Relaxed crystal structures

BaSiP2 (C2/c), relaxed in r2SCAN:
{"group": "C2/c", "cell": {"a": 10.453, "b": 10.453, "c": 14.783, "beta": 100.22}, "sites": [["Ba", "8f", 0.0362, 0.1873, 0.3941], ["Ba", "8f", 0.2148, 0.438, 0.1096], ["Si", "8f", 0.1028, 0.1889, 0.6668], ["Si", "8f", 0.1444, 0.4361, 0.8333], ["P", "4e", 0, 0.4323, 0.25], ["P", "4e", 0, 0.9426, 0.25], ["P", "8f", 0.0441, 0.3128, 0.9272], ["P", "8f", 0.2067, 0.0627, 0.5762], ["P", "8f", 0.2447, 0.1876, 0.2497]]}

BaSiP2 (I-42d), relaxed in r2SCAN:
{"group": "I-42d", "cell": {"a": 7.08, "c": 7.889}, "sites": [["Ba", "4a", 0, 0, 0], ["Si", "4b", 0, 0, 0.5], ["P", "8d", 0.3561, 0.25, 0.125]]}
